Relaxed point defects in GeMg6O8 (Fm-3m)

Each is one defect in a periodic cell, named by the atoms that it adds and removes. Nearby atoms may have rearranged, and its site needn't be the most stable one. Unless it was free, the lattice is the bulk crystal's, which may come from another functional.

Mg in place of one Ge atom (Ge5Mg37O48, charge -1, atomic moments summing to 0.9 μB), loosely relaxed in r2SCAN:
90
Lattice="8.3862 4.1931 -4.1931 4.1931 -8.3862 -4.1931 -4.1931 -4.1931 -8.3862" pbc="T T T"
Mg 6.314 -8.399 -14.712
O 6.292 -6.29 -14.676
Mg 2.082 -10.516 -12.59
O 2.284 -8.383 -12.579
Ge 4.196 -8.387 -12.583
O 6.108 -8.384 -12.576
O 4.197 -6.468 -12.581
Mg 6.3 -6.297 -12.587
O 8.389 -6.109 -12.582
O 6.474 -4.197 -12.586
O 4.19 -2.045 -12.559
Mg 4.197 -0.008 -12.579
O 4.193 -8.385 -10.664
O 0.003 -4.196 -10.674
O 8.382 -4.196 -10.674
Mg 0.005 -10.516 -10.513
O 2.102 -10.478 -10.482
Mg 2.089 -8.391 -10.492
Mg -0.007 -6.28 -10.476
O 2.097 -6.29 -10.487
Mg 4.194 -6.29 -10.486
O 6.291 -6.291 -10.485
Mg 8.393 -6.281 -10.476
Mg 2.1 -4.189 -10.49
Mg 6.288 -4.19 -10.49
Mg 10.501 -4.187 -10.454
O 2.087 -2.111 -10.472
Mg 4.195 -2.084 -10.5
O 6.301 -2.111 -10.472
O 4.2 -0.024 -10.539
O -0.002 -8.387 -10.306
O 4.194 -4.2 -10.298
Ge 0 -8.387 -8.389
O 1.911 -8.389 -8.395
O 0.001 -6.477 -8.392
O 8.383 -6.48 -8.39
Mg -2.122 -6.256 -8.378
Mg 2.099 -6.295 -8.386
Mg 6.287 -6.294 -8.384
O 4.193 -6.102 -8.396
O -2.178 -4.188 -8.383
O 2.277 -4.193 -8.389
Ge 4.194 -4.193 -8.389
O 6.11 -4.194 -8.388
O 10.571 -4.198 -8.391
O 4.195 -2.284 -8.382
Mg 2.102 -2.092 -8.393
Mg 6.289 -2.092 -8.392
Mg 10.504 -2.133 -8.399
O 0.007 -1.906 -8.386
O 8.385 -1.911 -8.385
O 6.477 0.003 -8.383
O 4.194 -4.187 -6.48
O 8.39 -0.002 -6.472
Mg 0 -6.289 -6.292
O 2.086 -6.277 -6.306
Mg 4.193 -6.303 -6.282
O 6.301 -6.276 -6.305
Mg -2.115 -4.201 -6.322
Mg 2.101 -4.197 -6.287
Mg 6.288 -4.198 -6.288
Mg -0.005 -2.106 -6.3
O 2.098 -2.095 -6.292
Mg 4.194 -2.096 -6.291
O 6.291 -2.098 -6.291
Mg 8.395 -2.107 -6.302
Mg 2.098 0 -6.29
Mg 6.299 0.004 -6.285
O 6.287 2.091 -6.295
Mg 8.384 2.125 -6.259
O 4.19 -8.363 -6.236
O 0.006 -4.19 -6.103
O 8.385 -4.191 -6.104
O 4.195 -0.002 -6.113
O 4.2 -6.346 -4.22
Ge 0.002 -4.195 -4.195
O 1.915 -4.189 -4.191
O 0 -2.278 -4.193
Mg -2.095 -2.096 -4.195
Mg 2.088 -2.089 -4.19
Mg 6.29 -2.098 -4.196
O 4.191 -1.919 -4.196
O 2.28 -0.003 -4.197
Ge 4.193 0 -4.194
O 6.103 -0.008 -4.198
Mg 6.311 2.126 -4.187
Mg 2.098 -4.194 -2.099
O 2.097 -2.097 -2.101
Mg 2.074 0.012 -2.062
Mg 4.194 2.096 -2.098

Ge in place of one O atom (Ge7Mg36O47, charge +2), loosely relaxed in r2SCAN:
90
Lattice="8.3862 4.1931 -4.1931 4.1931 -8.3862 -4.1931 -4.1931 -4.1931 -8.3862" pbc="T T T"
Mg 6.298 -8.379 -14.7
O 6.264 -6.291 -14.675
Mg 8.347 -6.302 -14.679
Mg 1.975 -10.349 -12.582
O 2.269 -8.363 -12.584
O 6.071 -8.391 -12.581
Ge 4.177 -8.346 -12.585
O 4.175 -6.455 -12.58
Mg 6.277 -6.299 -12.586
Mg 10.461 -6.286 -12.56
O 8.373 -6.129 -12.58
O 6.471 -4.213 -12.577
Ge 8.375 -4.242 -12.579
Mg 6.168 -2.231 -12.583
O 4.167 -1.989 -12.579
O 4.166 -8.389 -10.679
O 8.369 -4.192 -10.675
O -0.035 -4.194 -10.59
O 4.17 -0.004 -10.594
O 2.075 -10.497 -10.5
Mg 2.074 -8.379 -10.48
Mg 6.272 -8.38 -10.495
Mg -0.025 -6.356 -10.55
O 2.07 -6.287 -10.486
Mg 4.172 -6.29 -10.494
O 6.265 -6.291 -10.484
Mg 8.372 -6.295 -10.491
Mg 2.121 -4.188 -10.544
Mg 6.272 -4.209 -10.48
Mg 10.49 -4.201 -10.462
O 2.062 -2.099 -10.484
Mg 4.155 -2.087 -10.495
O 6.267 -2.087 -10.496
Mg 8.368 -2.161 -10.417
O -0.022 -8.385 -10.29
O 4.157 -4.193 -10.281
Mg 6.175 0 -10.35
O 1.885 -8.386 -8.393
O 8.362 -6.483 -8.388
O -0.026 -6.417 -8.391
Mg 2.121 -6.348 -8.386
Mg 6.267 -6.283 -8.405
O 4.155 -6.083 -8.391
Ge -4.09 -4.192 -8.389
Ge -0.124 -4.196 -8.408
O 2.085 -4.193 -8.391
Ge 4.21 -4.191 -8.39
O 6.102 -4.194 -8.389
O 10.723 -4.195 -8.388
O 4.155 -2.301 -8.39
Mg 6.272 -2.103 -8.371
Mg 10.49 -2.121 -8.38
O -0.035 -1.976 -8.39
Mg 2.118 -2.039 -8.395
O 8.369 -1.911 -8.385
O 6.466 -0.006 -8.365
Ge 8.373 -0.006 -8.348
O 4.154 -4.192 -6.499
O 8.372 -0.002 -6.458
Mg 8.366 -6.219 -6.36
O 2.063 -6.287 -6.295
Mg 4.15 -6.299 -6.283
O 6.262 -6.297 -6.284
Mg 6.266 -4.175 -6.299
O 2.07 -2.097 -6.297
Mg 4.172 -2.089 -6.294
O 6.263 -2.097 -6.291
Mg 8.372 -2.092 -6.287
Mg 6.276 0.003 -6.283
Mg 10.459 -0.023 -6.296
O 6.262 2.092 -6.29
Mg 8.345 2.096 -6.281
O 4.165 -8.386 -6.189
O -0.026 -4.194 -6.156
Mg 2.118 -4.197 -6.234
Mg -0.026 -2.038 -6.229
O 8.362 -4.192 -6.102
O 4.174 -0.002 -6.126
O 4.167 -6.394 -4.197
O 1.886 -4.19 -4.193
O -0.022 -2.293 -4.196
Mg 2.07 -2.103 -4.205
Mg 6.275 -2.087 -4.203
O 4.165 -1.903 -4.194
O 2.273 0.001 -4.217
Ge 4.178 0.002 -4.237
O 6.069 -0.002 -4.19
Mg 6.297 2.117 -4.203
Mg 1.97 0.001 -2.233
O 2.075 -2.082 -2.085

Ge in place of one O atom (Ge7Mg36O47, charge +4), relaxed in r2SCAN:
90
Lattice="8.3862 4.1931 -4.1931 4.1931 -8.3862 -4.1931 -4.1931 -4.1931 -8.3862" pbc="T T T"
Mg 6.236 -8.382 -14.656
O 6.291 -6.309 -14.692
Mg 8.378 -6.292 -14.664
Mg 2.034 -10.317 -12.578
O 2.273 -8.36 -12.579
O 6.073 -8.402 -12.585
Ge 4.18 -8.321 -12.576
O 4.185 -6.444 -12.58
Mg 6.282 -6.298 -12.582
Mg 10.475 -6.285 -12.559
O 8.387 -6.135 -12.587
O 6.476 -4.222 -12.585
Ge 8.383 -4.248 -12.589
Mg 6.238 -2.261 -12.583
O 4.238 -1.856 -12.578
O 4.173 -8.396 -10.687
O 8.368 -4.19 -10.693
O 4.239 -0.004 -10.727
O 2.082 -10.508 -10.511
Mg 2.088 -8.368 -10.472
Mg 6.279 -8.386 -10.502
Mg -0.013 -6.352 -10.545
O 2.078 -6.283 -10.481
Mg 4.171 -6.287 -10.496
O 6.267 -6.289 -10.483
Mg 8.372 -6.307 -10.504
O -0.038 -4.188 -10.53
Mg 2.093 -4.196 -10.524
Mg 6.302 -4.219 -10.494
Mg 10.431 -4.2 -10.504
O 2.087 -2.087 -10.496
Mg 4.172 -2.102 -10.48
O 6.264 -2.083 -10.5
Mg 8.369 -2.153 -10.428
O -0.011 -8.386 -10.293
O 4.14 -4.189 -10.252
Mg 6.239 0.001 -10.322
O 1.895 -8.38 -8.392
O 8.36 -6.501 -8.381
O -0.028 -6.378 -8.389
Mg 2.091 -6.327 -8.392
Mg 6.295 -6.298 -8.415
O 4.139 -6.056 -8.388
Ge -0.185 -4.175 -8.416
O 1.697 -4.194 -8.388
Ge 4.342 -4.193 -8.39
O 6.174 -4.194 -8.389
O 10.561 -4.196 -8.387
Ge 12.373 -4.195 -8.387
O 4.14 -2.331 -8.393
Mg 2.092 -2.059 -8.386
Mg 6.302 -2.089 -8.363
Mg 10.431 -2.078 -8.382
O -0.038 -2.045 -8.395
O 8.369 -1.89 -8.391
O 6.475 0.003 -8.36
Ge 8.383 0.007 -8.336
O 4.139 -4.195 -6.527
Mg 8.364 -6.228 -6.354
O 8.387 0.005 -6.448
O 2.09 -6.302 -6.281
Mg 4.168 -6.285 -6.297
O 6.257 -6.306 -6.276
Mg 2.09 -4.191 -6.255
Mg 6.295 -4.168 -6.284
O 2.078 -2.101 -6.299
Mg 4.171 -2.087 -6.296
O 6.266 -2.099 -6.293
Mg 8.372 -2.079 -6.275
Mg 6.282 -0.001 -6.285
Mg 10.475 -0.024 -6.298
O 6.291 2.11 -6.273
Mg 8.377 2.081 -6.291
O -0.027 -4.193 -6.198
Mg -0.014 -2.038 -6.231
O 8.36 -4.201 -6.083
O 4.185 -0.002 -6.14
O 4.233 -8.387 -6.05
Ge 4.181 -0.007 -4.264
O 4.234 -6.532 -4.195
O 1.896 -4.191 -4.201
O -0.011 -2.288 -4.196
Mg 2.088 -2.111 -4.215
Mg 6.28 -2.081 -4.197
O 4.173 -1.894 -4.186
O 2.274 -0.003 -4.222
O 6.072 0.003 -4.18
Mg 6.236 2.074 -4.2
Mg 2.033 -0.004 -2.266
O 2.082 -2.071 -2.074

Ge in place of one O atom (Ge7Mg36O47, charge +6), relaxed in r2SCAN:
90
Lattice="8.3862 4.1931 -4.1931 4.1931 -8.3862 -4.1931 -4.1931 -4.1931 -8.3862" pbc="T T T"
Mg 6.213 -8.394 -14.664
O 6.272 -6.306 -14.692
Mg 8.359 -6.315 -14.685
Mg 6.291 -4.212 -14.675
Mg 1.995 -10.278 -12.58
O 6.03 -8.417 -12.587
O 2.281 -8.348 -12.573
Ge 4.163 -8.215 -12.571
O 4.18 -6.384 -12.569
Mg 6.277 -6.306 -12.582
O 8.386 -6.201 -12.596
Ge 8.378 -4.368 -12.593
O 6.504 -4.227 -12.587
Mg 6.191 -2.303 -12.581
O 4.217 -1.85 -12.576
O 4.161 -8.42 -10.713
O 8.363 -4.163 -10.733
O 4.217 -0.007 -10.733
Mg 2.171 -4.192 -10.558
O 2.057 -10.514 -10.517
Mg 2.077 -8.361 -10.475
Mg 6.256 -8.396 -10.513
Mg -0.034 -6.314 -10.514
O 2.076 -6.272 -10.468
Mg 4.19 -6.266 -10.478
O 6.28 -6.299 -10.493
Mg 8.364 -6.318 -10.507
Mg 6.298 -4.216 -10.479
Mg 10.414 -4.19 -10.497
O 2.075 -2.1 -10.482
Mg 4.178 -2.102 -10.48
O 6.258 -2.064 -10.518
Mg 8.348 -2.122 -10.46
O -0.018 -8.356 -10.262
O 4.182 -4.187 -10.266
Mg 6.191 -0.002 -10.279
O -0.106 -4.193 -10.244
O 1.863 -8.37 -8.394
O 8.346 -6.537 -8.355
Mg 2.172 -6.36 -8.39
Mg 6.29 -6.285 -8.412
O -0.097 -6.052 -8.388
O 4.181 -6.071 -8.388
Ge 0.198 -4.193 -8.39
O 2.019 -4.193 -8.39
Ge 4.328 -4.192 -8.391
O 6.179 -4.193 -8.389
O 10.519 -4.194 -8.388
Ge 12.327 -4.195 -8.387
O -0.106 -2.339 -8.389
O 4.182 -2.317 -8.396
Mg 6.298 -2.103 -8.367
Mg 10.414 -2.085 -8.392
Mg 2.171 -2.024 -8.39
O 8.363 -1.849 -8.42
O 6.503 0.004 -8.355
Mg 6.291 2.093 -8.37
Ge 8.378 0.011 -8.214
O -0.097 -4.194 -6.531
O 4.181 -4.194 -6.511
O 8.386 0.014 -6.381
O 2.079 -6.286 -6.296
Mg 4.177 -6.284 -6.298
O 6.25 -6.325 -6.257
Mg 8.341 -6.266 -6.316
Mg 6.29 -4.171 -6.298
Mg -0.034 -2.068 -6.268
O 2.075 -2.115 -6.31
Mg 4.189 -2.104 -6.317
O 6.28 -2.09 -6.283
Mg 8.364 -2.075 -6.264
Mg 6.277 -0.001 -6.277
O 6.272 2.109 -6.276
Mg 8.359 2.103 -6.268
Mg 2.172 -4.192 -6.222
O 4.18 -0.013 -6.199
O 4.213 -8.386 -6.047
O 8.346 -4.227 -6.046
Ge 4.163 -0.011 -4.368
O 4.213 -6.535 -4.196
O 1.863 -4.188 -4.213
O -0.018 -2.32 -4.226
Mg 2.077 -2.107 -4.221
Mg 6.255 -2.069 -4.187
O 4.161 -1.869 -4.162
O 2.281 -0.009 -4.234
O 6.03 0.005 -4.166
Mg 6.213 2.081 -4.188
Mg 1.995 -0.002 -2.304
O 2.057 -2.065 -2.068

Ge in place of one O atom (Ge7Mg36O47, charge -2), loosely relaxed in r2SCAN:
90
Lattice="8.3862 4.1931 -4.1931 4.1931 -8.3862 -4.1931 -4.1931 -4.1931 -8.3862" pbc="T T T"
Mg 6.322 -8.389 -14.692
O 6.299 -6.291 -14.666
Mg 1.974 -10.267 -12.571
O 2.299 -8.311 -12.582
Ge 4.232 -8.335 -12.579
O 6.148 -8.338 -12.566
O 4.214 -6.433 -12.576
Mg 6.326 -6.296 -12.581
O 8.413 -6.123 -12.554
O 6.498 -4.26 -12.567
Mg 6.172 -2.308 -12.578
O 4.141 -2.088 -12.575
O 0.079 -4.195 -10.781
O 4.204 -8.345 -10.658
O 8.406 -4.218 -10.639
Mg 0.012 -10.496 -10.485
Mg 6.285 -8.389 -10.495
O 2.101 -6.277 -10.48
Mg 4.198 -6.276 -10.482
O 6.302 -6.285 -10.478
Mg 8.416 -6.293 -10.486
Mg 2.113 -4.188 -10.507
O 2.087 -2.105 -10.474
Mg 4.195 -2.09 -10.49
O 4.142 -0.004 -10.493
O 2.077 -10.362 -10.365
Mg 2.11 -8.347 -10.435
Mg -0.059 -6.238 -10.427
Mg 6.314 -4.215 -10.45
O 6.265 -2.211 -10.368
Mg -0.05 -2.144 -10.435
O 0.017 -8.392 -10.286
O 4.188 -4.205 -10.296
Mg 6.173 -0.001 -10.272
Mg 2.149 -10.442 -8.351
Ge 0.048 -8.42 -8.372
O 1.96 -8.392 -8.354
O 0.075 -6.569 -8.373
O 8.408 -6.466 -8.42
Mg 2.112 -6.303 -8.371
Mg 6.311 -6.256 -8.412
O 4.189 -6.099 -8.402
Ge -3.986 -4.192 -8.389
Ge -1.59 -4.184 -8.383
O 2.269 -4.191 -8.388
Ge 4.186 -4.192 -8.387
O 6.104 -4.192 -8.387
O 10.777 -4.196 -8.384
O 4.188 -2.283 -8.374
Mg 2.113 -2.072 -8.391
Mg 6.315 -2.129 -8.364
O 8.406 -1.94 -8.361
O 0.079 -1.797 -8.384
O 6.498 -0.012 -8.32
O 4.189 -4.177 -6.48
O 8.413 -0.026 -6.455
O 6.268 -6.171 -6.407
Mg 2.128 -8.376 -6.264
O 4.14 -8.384 -6.274
Mg -0.046 -6.251 -6.328
O 2.095 -6.282 -6.297
Mg 4.195 -6.296 -6.284
Mg 2.112 -4.208 -6.276
Mg 6.312 -4.167 -6.323
Mg -0.058 -2.152 -6.341
O 2.102 -2.099 -6.302
Mg 4.199 -2.098 -6.303
O 6.302 -2.101 -6.293
Mg 8.416 -2.093 -6.286
Mg 6.327 0.002 -6.284
O 6.298 2.086 -6.288
O 8.408 -4.159 -6.114
O 4.214 -0.003 -6.145
O 0.076 -4.206 -6.009
O 2.299 0.003 -4.269
Mg 2.128 -6.315 -4.203
O 4.141 -6.306 -4.195
Ge 0.049 -4.208 -4.158
O 1.961 -4.225 -4.188
O 0.017 -2.293 -4.187
Mg 2.11 -2.144 -4.232
Mg 6.285 -2.085 -4.19
O 4.204 -1.922 -4.234
Ge 4.232 -0.001 -4.243
O 6.148 -0.014 -4.242
Mg 6.322 2.112 -4.19
Mg 1.973 -0.007 -2.314
O 2.077 -2.214 -2.217
Mg 2.149 -4.228 -2.138
Mg 0.012 -2.094 -2.083

Ge in place of one O atom (Ge7Mg36O47, charge -4), relaxed in r2SCAN:
90
Lattice="8.3862 4.1931 -4.1931 4.1931 -8.3862 -4.1931 -4.1931 -4.1931 -8.3862" pbc="T T T"
Mg 6.337 -8.387 -14.775
O 6.302 -6.288 -14.663
Mg 8.4 -6.334 -14.701
Mg 1.956 -10.268 -12.568
O 2.298 -8.302 -12.563
Ge 4.231 -8.321 -12.571
O 4.214 -6.415 -12.568
Mg 6.346 -6.306 -12.593
O 6.499 -4.266 -12.581
Ge 8.436 -4.23 -12.563
O 4.154 -2.345 -12.576
Mg 6.144 -2.306 -12.581
O 6.138 -8.332 -12.547
O 8.422 -6.121 -12.548
O 0.08 -4.205 -10.797
O 8.38 -4.217 -10.658
O 4.202 -8.335 -10.639
Mg 6.284 -8.389 -10.494
O 2.104 -6.272 -10.477
Mg 4.202 -6.271 -10.48
O 6.302 -6.286 -10.479
Mg 8.427 -6.276 -10.474
Mg 2.121 -4.177 -10.52
Mg 6.309 -4.212 -10.463
O 2.081 -2.111 -10.467
Mg 4.193 -2.055 -10.524
O 2.095 -10.363 -10.365
Mg 2.105 -8.349 -10.433
Mg -0.055 -6.227 -10.406
Mg 10.53 -4.184 -10.382
O 6.274 -2.207 -10.372
Mg -0.04 -2.143 -10.436
O 0.024 -8.386 -10.283
O 4.195 -4.208 -10.29
Mg 6.144 0.002 -10.273
O 4.154 -0.003 -10.234
O 1.957 -8.39 -8.357
O 0.079 -6.574 -8.369
O 8.386 -6.494 -8.427
Mg 2.121 -6.313 -8.358
Mg 6.312 -6.262 -8.412
O 4.199 -6.093 -8.406
Ge -3.816 -4.184 -8.395
Ge -1.436 -4.184 -8.395
O 2.284 -4.192 -8.388
Ge 4.194 -4.191 -8.388
O 6.118 -4.19 -8.389
O 10.208 -4.197 -8.382
O 4.195 -2.289 -8.371
Mg 10.53 -2.197 -8.395
Mg 2.122 -2.059 -8.402
Mg 6.309 -2.116 -8.367
O 8.381 -1.921 -8.363
O 0.08 -1.781 -8.374
Mg 2.162 -10.43 -8.344
O 6.499 0.002 -8.313
Ge 8.435 -0.016 -8.348
O 4.164 -8.383 -6.513
O 4.199 -4.173 -6.486
O 8.422 -0.031 -6.457
O 6.286 -6.17 -6.41
Mg -0.055 -2.172 -6.352
Mg -0.036 -6.262 -6.317
O 2.099 -6.278 -6.301
Mg 4.199 -6.324 -6.255
Mg 2.121 -4.221 -6.266
Mg 6.312 -4.167 -6.317
O 2.104 -2.102 -6.307
Mg 4.202 -2.1 -6.309
O 6.302 -2.1 -6.292
Mg 8.427 -2.105 -6.303
Mg 6.346 0.014 -6.273
O 6.301 2.084 -6.291
O 4.214 -0.011 -6.163
Mg 8.4 2.122 -6.246
O 8.386 -4.152 -6.085
O 0.079 -4.21 -6.004
O 2.298 -0.016 -4.277
Ge 4.231 -0.008 -4.256
O 4.164 -6.066 -4.196
O 1.957 -4.221 -4.189
O 0.024 -2.296 -4.193
Mg 2.105 -2.146 -4.229
Mg 6.284 -2.085 -4.19
O 4.202 -1.941 -4.244
O 6.138 -0.032 -4.248
Mg 6.337 2.196 -4.192
Mg 1.956 -0.011 -2.311
O 2.095 -2.214 -2.216
Mg 2.162 -4.235 -2.149

Ge in place of one O atom (Ge7Mg36O47, charge +3, atomic moments summing to 0.7 μB), loosely relaxed in r2SCAN:
90
Lattice="8.3862 4.1931 -4.1931 4.1931 -8.3862 -4.1931 -4.1931 -4.1931 -8.3862" pbc="T T T"
Mg 6.272 -8.379 -14.68
O 6.276 -6.298 -14.68
Mg 8.36 -6.295 -14.67
Mg 2.002 -10.34 -12.58
O 2.27 -8.367 -12.582
O 6.075 -8.392 -12.581
Ge 4.181 -8.337 -12.581
O 4.18 -6.451 -12.58
Mg 6.279 -6.297 -12.583
Mg 10.466 -6.286 -12.559
O 8.379 -6.127 -12.583
O 6.472 -4.214 -12.58
Ge 8.381 -4.239 -12.582
Mg 6.202 -2.241 -12.583
O 4.189 -1.937 -12.578
O 4.169 -8.391 -10.681
O 8.372 -4.192 -10.681
O -0.03 -4.191 -10.579
O 4.189 -0.004 -10.646
O 2.077 -10.505 -10.508
Mg 2.079 -8.375 -10.477
Mg 6.277 -8.381 -10.495
Mg -0.021 -6.354 -10.547
O 2.074 -6.285 -10.484
Mg 4.17 -6.29 -10.498
O 6.263 -6.287 -10.481
Mg 8.375 -6.302 -10.497
Mg 2.102 -4.193 -10.541
Mg 6.294 -4.215 -10.493
Mg 10.466 -4.203 -10.48
O 2.074 -2.095 -10.487
Mg 4.159 -2.093 -10.489
O 6.262 -2.085 -10.497
Mg 8.371 -2.159 -10.423
O -0.017 -8.385 -10.291
O 4.141 -4.191 -10.256
Mg 6.203 0.001 -10.341
O 1.894 -8.386 -8.393
O 8.365 -6.49 -8.385
O -0.023 -6.405 -8.39
Mg 2.101 -6.342 -8.389
Mg 6.289 -6.296 -8.41
O 4.139 -6.059 -8.39
Ge -0.124 -4.183 -8.404
O 1.787 -4.191 -8.392
Ge 4.309 -4.192 -8.39
O 6.153 -4.194 -8.389
O 10.678 -4.195 -8.387
Ge 12.561 -4.195 -8.388
O 4.14 -2.327 -8.391
Mg 6.294 -2.09 -8.367
Mg 10.466 -2.102 -8.379
O -0.03 -1.999 -8.392
Mg 2.102 -2.042 -8.39
O 8.372 -1.902 -8.389
O 6.472 -0.003 -8.367
Ge 8.38 0 -8.344
O 4.139 -4.193 -6.523
O 8.378 0 -6.455
Mg 8.367 -6.224 -6.358
O 2.077 -6.292 -6.291
Mg 4.156 -6.293 -6.289
O 6.257 -6.302 -6.281
Mg 6.289 -4.173 -6.286
O 2.074 -2.098 -6.297
Mg 4.17 -2.085 -6.292
O 6.263 -2.102 -6.295
Mg 8.375 -2.086 -6.281
Mg 6.279 0.001 -6.286
Mg 10.466 -0.023 -6.296
O 6.275 2.098 -6.284
Mg 8.359 2.087 -6.288
O -0.023 -4.193 -6.173
Mg 2.1 -4.193 -6.24
Mg -0.021 -2.036 -6.229
O 4.185 -8.386 -6.132
O 8.365 -4.196 -6.094
O 4.179 -0.003 -6.131
O 4.186 -6.451 -4.196
O 1.895 -4.189 -4.196
O -0.017 -2.291 -4.197
Mg 2.079 -2.106 -4.208
Mg 6.278 -2.087 -4.201
O 4.169 -1.901 -4.191
O 2.271 -0.001 -4.215
Ge 4.18 -0.002 -4.246
O 6.074 -0.001 -4.189
Mg 6.272 2.098 -4.203
Mg 2.001 -0.002 -2.242
O 2.077 -2.075 -2.077

Ge in place of one O atom (Ge7Mg36O47, charge +1, atomic moments summing to 0.7 μB), loosely relaxed in r2SCAN:
90
Lattice="8.3862 4.1931 -4.1931 4.1931 -8.3862 -4.1931 -4.1931 -4.1931 -8.3862" pbc="T T T"
Mg 6.295 -8.385 -14.69
O 6.254 -6.288 -14.673
Mg 8.337 -6.302 -14.685
Mg 1.955 -10.353 -12.581
O 2.262 -8.357 -12.577
Ge 4.172 -8.354 -12.581
O 6.067 -8.4 -12.576
O 4.175 -6.46 -12.576
Mg 6.273 -6.304 -12.584
Mg 10.455 -6.282 -12.564
O 8.368 -6.117 -12.581
O 6.46 -4.221 -12.582
Ge 8.366 -4.226 -12.581
Mg 6.15 -2.228 -12.582
O 4.14 -2.046 -12.58
O 4.164 -8.385 -10.67
O 8.368 -4.194 -10.672
O -0.048 -4.199 -10.645
O 2.065 -10.493 -10.496
Mg 2.069 -8.373 -10.477
Mg 6.274 -8.385 -10.498
Mg -0.029 -6.342 -10.54
O 2.071 -6.285 -10.483
Mg 4.183 -6.284 -10.485
O 6.278 -6.297 -10.49
Mg 8.371 -6.296 -10.488
Mg 2.124 -4.191 -10.505
Mg 6.273 -4.209 -10.483
Mg 10.488 -4.196 -10.472
O 2.057 -2.105 -10.477
Mg 4.157 -2.092 -10.491
O 6.27 -2.084 -10.499
O 4.141 -0.002 -10.536
Mg 8.367 -2.153 -10.429
Mg 6.151 0 -10.354
O -0.029 -8.382 -10.295
O 4.203 -4.195 -10.306
O 1.878 -8.377 -8.398
O 8.363 -6.48 -8.389
O -0.041 -6.445 -8.392
Mg 2.127 -6.31 -8.386
Mg 6.271 -6.287 -8.404
O 4.202 -6.111 -8.392
Ge -4.089 -4.194 -8.388
Ge -0.25 -4.2 -8.387
O 2.342 -4.194 -8.388
Ge 4.22 -4.192 -8.389
O 6.122 -4.194 -8.389
O 10.726 -4.194 -8.389
O 4.202 -2.275 -8.387
Mg 2.124 -2.077 -8.392
Mg 6.273 -2.099 -8.373
Mg 10.488 -2.11 -8.386
O -0.048 -1.936 -8.384
O 8.368 -1.911 -8.388
O 6.459 0 -8.361
Ge 8.365 -0.003 -8.356
O 4.202 -4.19 -6.47
O 8.368 -0.001 -6.465
O 2.06 -6.282 -6.3
Mg 4.156 -6.296 -6.287
O 6.268 -6.304 -6.278
Mg 8.364 -6.235 -6.346
Mg 2.126 -4.197 -6.272
Mg 6.271 -4.178 -6.295
O 2.071 -2.1 -6.298
Mg 4.184 -2.098 -6.299
O 6.278 -2.092 -6.285
Mg 8.371 -2.094 -6.287
Mg 6.273 0.002 -6.278
Mg 10.454 -0.019 -6.301
O 6.254 2.091 -6.294
Mg 8.337 2.103 -6.28
O 4.139 -8.387 -6.245
Mg -0.029 -2.044 -6.241
O -0.041 -4.192 -6.135
O 8.363 -4.193 -6.103
O 4.175 -0.006 -6.123
O 4.139 -6.337 -4.195
O 1.878 -4.185 -4.205
O -0.029 -2.288 -4.2
Mg 2.069 -2.105 -4.209
Mg 6.275 -2.085 -4.198
O 4.164 -1.912 -4.197
O 2.263 -0.005 -4.226
Ge 4.171 -0.001 -4.229
O 6.067 -0.007 -4.182
Mg 6.294 2.107 -4.198
Mg 1.954 -0.001 -2.229
O 2.065 -2.087 -2.09

Ge in place of one O atom (Ge7Mg36O47, charge +5, atomic moments summing to 0.6 μB), loosely relaxed in r2SCAN:
90
Lattice="8.3862 4.1931 -4.1931 4.1931 -8.3862 -4.1931 -4.1931 -4.1931 -8.3862" pbc="T T T"
Mg 6.23 -8.391 -14.661
O 6.279 -6.303 -14.691
Mg 8.369 -6.304 -14.679
Mg 2.023 -10.333 -12.58
O 2.284 -8.373 -12.577
O 6.044 -8.415 -12.585
Ge 4.17 -8.255 -12.573
O 4.181 -6.409 -12.576
Mg 6.277 -6.297 -12.582
O 8.382 -6.171 -12.592
Ge 8.378 -4.319 -12.591
O 6.496 -4.205 -12.584
Mg 6.218 -2.247 -12.581
O 4.219 -1.86 -12.578
O 4.167 -8.413 -10.704
O 8.366 -4.17 -10.718
O 4.219 -0.004 -10.722
O 2.069 -10.503 -10.507
Mg 2.08 -8.367 -10.476
Mg 6.266 -8.392 -10.505
Mg -0.021 -6.326 -10.524
O 2.08 -6.284 -10.48
Mg 4.177 -6.275 -10.484
O 6.273 -6.294 -10.487
Mg 8.367 -6.309 -10.503
Mg 2.121 -4.194 -10.529
Mg 6.292 -4.211 -10.485
Mg 10.429 -4.192 -10.499
O 2.082 -2.092 -10.491
Mg 4.174 -2.101 -10.481
O 6.261 -2.078 -10.505
Mg 8.362 -2.133 -10.449
O -0.017 -8.364 -10.271
O -0.057 -4.194 -10.334
O 4.155 -4.189 -10.259
Mg 6.218 -0.001 -10.335
O 1.869 -8.366 -8.393
O 8.354 -6.523 -8.363
Mg 2.123 -6.332 -8.39
Mg 6.287 -6.29 -8.406
O -0.048 -6.153 -8.387
O 4.155 -6.064 -8.388
Ge 0.001 -4.195 -8.388
O 1.87 -4.195 -8.388
Ge 4.328 -4.193 -8.39
O 6.172 -4.194 -8.389
O 10.559 -4.195 -8.388
Ge 12.38 -4.195 -8.388
O 4.155 -2.324 -8.394
O -0.056 -2.248 -8.388
Mg 2.121 -2.053 -8.388
Mg 6.292 -2.098 -8.372
Mg 10.429 -2.083 -8.391
O 8.366 -1.864 -8.412
O 6.496 0.002 -8.378
Mg 6.283 2.095 -8.375
Ge 8.378 0.009 -8.264
O 4.155 -4.195 -6.519
O -0.048 -4.195 -6.427
O 8.382 0.009 -6.412
O 2.087 -6.297 -6.286
Mg 4.174 -6.286 -6.296
O 6.256 -6.312 -6.271
Mg 8.357 -6.256 -6.327
Mg 2.123 -4.192 -6.25
Mg 6.287 -4.176 -6.292
Mg -0.021 -2.059 -6.257
O 2.08 -2.102 -6.298
Mg 4.177 -2.099 -6.308
O 6.273 -2.095 -6.288
Mg 8.367 -2.079 -6.274
Mg 6.277 -0.001 -6.286
Mg 10.476 -0.014 -6.291
O 6.278 2.108 -6.28
Mg 8.369 2.096 -6.279
O 4.181 -0.007 -6.174
O 4.218 -8.387 -6.056
O 8.354 -4.22 -6.059
Ge 4.171 -0.009 -4.327
O 4.218 -6.526 -4.195
O 1.869 -4.189 -4.216
O -0.017 -2.311 -4.219
Mg 2.08 -2.107 -4.216
Mg 6.266 -2.077 -4.19
O 4.167 -1.878 -4.17
O 2.285 -0.005 -4.21
O 6.044 0.003 -4.168
Mg 6.231 2.079 -4.191
Mg 2.023 -0.003 -2.25
O 2.07 -2.075 -2.079
